Relaxed structures from a DFT study of the gas-phase silylation Al(CH3CH(CH3)O)(CH3)2 + Si2H6 → Al(SiH3)(CH3)2 + SiH3OCH(CH3)2

They can include metastable forms and fragments. Learned potentials proposed many of the starting structures.

A free molecule (3 C, 10 H, 1 O and 1 Si atoms, singlet), relaxed in ωB97X-D3(BJ):
15
pbc="F F F"
C 1.402 -0.921 0.805
H 1.556 -0.435 1.78
H 2.265 -0.687 0.162
H 1.363 -2.011 0.958
C 0.121 -0.421 0.155
H -0.73 -0.647 0.829
C -0.142 -1.063 -1.202
H -0.24 -2.156 -1.105
H -1.069 -0.672 -1.649
H 0.692 -0.845 -1.888
O 0.227 1 0
Si -1.068 1.984 0.234
H -1.615 1.811 1.609
H -0.595 3.374 0.04
H -2.167 1.687 -0.728

The products' complex (1 Al, 5 C, 19 H, 1 O and 2 Si atoms, singlet), relaxed in ωB97X-D3(BJ):
28
pbc="F F F"
Al 1.052 0.947 0.509
C -0.185 2.35 1.129
H -0.64 2.895 0.282
H -1.008 1.981 1.765
H 0.357 3.101 1.73
C 2.429 1.48 -0.801
H 2.048 2.031 -1.678
H 3.108 2.179 -0.278
H 3.061 0.654 -1.167
C -2.567 -0.198 -0.394
H -2.546 0.9 -0.344
H -2.764 -0.51 -1.431
H -3.401 -0.557 0.229
C -1.263 -0.777 0.126
H -1.11 -0.446 1.163
C -1.164 -2.291 0.076
H -0.181 -2.623 0.444
H -1.938 -2.73 0.723
H -1.316 -2.675 -0.944
O -0.13 -0.183 -0.597
Si 1.755 -0.726 2.171
H 2.365 -1.946 1.545
H 0.621 -1.266 2.994
H 2.762 -0.249 3.168
Si 0.125 -0.302 -2.261
H -0.034 1.038 -2.862
H -0.905 -1.218 -2.802
H 1.469 -0.86 -2.492
